Relaxed structures: P63/mmc Ti2GaC(0001) on P63/mmc MoS2(0001)

7 cells of Ti2GaC(0001) on 7 of MoS2(0001), with [5-1-40] along [5-4-10]; the film is strained by +3.6% and +3.6% in the plane and −1.7% along its normal. The learned potential PET-MAD placed the film on the substrate, for up to three pairs of terminations. DFT then relaxed up to 6 Å on each side of the interface, with the rest of the substrate held and the rest of the film rigid, and the same atoms of each slab alone.

The interface (14 C, 14 Ga, 28 Mo, 56 S and 28 Ti atoms), relaxed in r2SCAN+rVV10:
140
Lattice="-1.5874 8.2483 0 -6.3495 -5.4989 0 0 0 48" pbc="T T F"
S -6.351 -1.832 6.725
S -3.176 -1.832 6.725
S -4.763 0.918 6.725
S -1.589 0.918 6.725
S -6.351 3.667 6.725
S -3.176 3.667 6.725
S -1.589 6.417 6.725
Mo -6.352 -3.666 8.281
Mo -4.764 -0.916 8.281
Mo -1.59 -0.916 8.281
Mo -6.352 1.833 8.281
Mo -3.177 1.833 8.281
Mo -4.764 4.583 8.281
Mo -1.59 4.583 8.281
S -6.352 -1.831 9.836
S -3.177 -1.831 9.836
S -4.764 0.918 9.836
S -1.589 0.918 9.836
S -6.352 3.668 9.836
S -3.177 3.668 9.836
S -1.589 6.417 9.836
S -6.349 -3.666 12.886
S -4.762 -0.916 12.886
S -1.587 -0.916 12.886
S -6.349 1.833 12.886
S -3.175 1.833 12.886
S -4.762 4.582 12.886
S -1.587 4.582 12.886
Mo -6.349 -1.833 14.442
Mo -3.175 -1.833 14.442
Mo -4.762 0.916 14.442
Mo -1.587 0.916 14.442
Mo -6.349 3.666 14.442
Mo -3.175 3.666 14.442
Mo -1.587 6.415 14.442
S -6.349 -3.666 15.998
S -4.762 -0.916 15.998
S -1.587 -0.916 15.998
S -6.349 1.833 15.998
S -3.175 1.833 15.998
S -4.762 4.582 15.998
S -1.587 4.582 15.998
S -6.349 -1.833 19.087
S -3.175 -1.833 19.087
S -4.762 0.916 19.087
S -1.587 0.916 19.087
S -6.349 3.666 19.087
S -3.175 3.666 19.087
S -1.587 6.415 19.087
Mo -6.349 -3.666 20.643
Mo -4.762 -0.916 20.643
Mo -1.587 -0.916 20.643
Mo -6.349 1.833 20.643
Mo -3.175 1.833 20.643
Mo -4.762 4.582 20.643
Mo -1.587 4.582 20.643
S -6.349 -1.833 22.199
S -3.175 -1.833 22.199
S -4.762 0.916 22.199
S -1.587 0.916 22.199
S -6.349 3.666 22.199
S -3.175 3.666 22.199
S -1.587 6.415 22.199
S -6.317 -3.672 25.181
S -4.759 -0.929 25.214
S -1.613 -0.94 25.164
S -6.354 1.853 25.22
S -3.195 1.867 25.18
S -1.611 4.569 25.205
S -4.762 4.577 25.277
Mo -6.373 -1.846 26.731
Mo -4.749 0.915 26.729
Mo -1.592 0.915 26.695
Mo -1.614 6.41 26.719
Mo -3.158 -1.828 26.774
Mo -6.361 3.683 26.793
Mo -3.166 3.664 26.796
S -6.399 -3.682 28.307
S -1.587 -0.891 28.295
S -3.149 1.806 28.3
S -4.805 -0.908 28.407
S -6.348 1.788 28.395
S -1.548 4.621 28.446
S -4.769 4.582 28.665
Ti -3.845 -1.954 30.504
Ti -6.377 0.013 30.531
Ti -5.92 3.183 30.501
Ti -2.981 4.313 30.501
Ti -0.929 -0.76 30.62
Ti -3.416 1.186 30.618
Ti -0.482 2.371 30.619
C -4.998 -3.38 31.62
C -4.568 -0.244 31.642
C -7.049 1.703 31.639
C -4.115 2.898 31.627
C -3.64 6.022 31.628
C -1.606 0.933 31.654
C -1.141 4.082 31.657
Ti -6.112 -4.835 32.775
Ti -5.675 -1.682 32.758
Ti -2.762 -0.535 32.776
Ti -5.247 1.458 32.756
Ti -2.297 2.658 32.777
Ti -4.78 4.597 32.753
Ti -1.837 5.758 32.761
Ga -3.879 -1.94 34.912
Ga -0.931 -0.762 34.912
Ga -6.373 0.024 34.912
Ga -3.425 1.202 34.912
Ga -0.477 2.38 34.912
Ga -5.92 3.166 34.912
Ga -2.972 4.344 34.912
Ti -6.15 -4.822 37.04
Ti -5.696 -1.68 37.04
Ti -2.748 -0.502 37.04
Ti -5.243 1.462 37.04
Ti -2.295 2.641 37.04
Ti -4.789 4.604 37.04
Ti -1.841 5.783 37.04
C -5.016 -3.382 38.16
C -4.562 -0.24 38.16
C -1.614 0.938 38.16
C -7.057 1.724 38.16
C -4.109 2.902 38.16
C -1.161 4.08 38.16
C -3.655 6.044 38.16
Ti -3.882 -1.942 39.286
Ti -0.934 -0.764 39.286
Ti -6.377 0.022 39.286
Ti -3.428 1.2 39.286
Ti -0.481 2.378 39.286
Ti -5.923 3.164 39.286
Ti -2.975 4.342 39.286
Ga -6.145 -4.821 41.367
Ga -5.691 -1.679 41.367
Ga -2.743 -0.501 41.367
Ga -5.238 1.463 41.367
Ga -2.29 2.641 41.367
Ga -4.784 4.605 41.367
Ga -1.836 5.784 41.367

The strained slab of P63/mmc Ti2GaC(0001) alone (14 C, 14 Ga and 28 Ti atoms), relaxed in r2SCAN+rVV10:
56
Lattice="-1.5874 8.2483 0 -6.3495 -5.4989 0 0 0 24" pbc="T T F"
Ti -3.874 -1.954 6.581
Ti -0.926 -0.776 6.581
Ti -6.368 0.01 6.581
Ti -3.42 1.188 6.581
Ti -0.472 2.366 6.581
Ti -5.915 3.152 6.581
Ti -2.967 4.33 6.581
C -5.008 -3.394 7.635
C -4.554 -0.252 7.635
C -1.606 0.926 7.635
C -7.048 1.712 7.635
C -4.101 2.89 7.635
C -1.153 4.068 7.635
C -3.647 6.032 7.635
Ti -6.141 -4.836 8.792
Ti -5.688 -1.694 8.792
Ti -2.74 -0.516 8.792
Ti -5.234 1.448 8.792
Ti -2.286 2.627 8.792
Ti -4.781 4.59 8.792
Ti -1.833 5.769 8.792
Ga -3.881 -1.949 10.929
Ga -0.933 -0.771 10.929
Ga -6.376 0.015 10.929
Ga -3.428 1.193 10.929
Ga -0.48 2.372 10.929
Ga -5.922 3.157 10.929
Ga -2.974 4.335 10.929
Ti -6.152 -4.831 13.058
Ti -5.699 -1.689 13.058
Ti -2.751 -0.51 13.058
Ti -5.245 1.453 13.058
Ti -2.297 2.632 13.058
Ti -4.792 4.596 13.058
Ti -1.844 5.774 13.058
C -5.018 -3.391 14.178
C -4.565 -0.249 14.178
C -1.617 0.929 14.178
C -7.059 1.715 14.178
C -4.111 2.893 14.178
C -1.163 4.072 14.178
C -3.658 6.035 14.178
Ti -3.885 -1.951 15.303
Ti -0.937 -0.773 15.303
Ti -6.379 0.013 15.303
Ti -3.431 1.191 15.303
Ti -0.483 2.37 15.303
Ti -5.926 3.155 15.303
Ti -2.977 4.333 15.303
Ga -6.147 -4.83 17.385
Ga -5.694 -1.688 17.385
Ga -2.746 -0.51 17.385
Ga -5.24 1.454 17.385
Ga -2.292 2.633 17.385
Ga -4.787 4.596 17.385
Ga -1.839 5.775 17.385
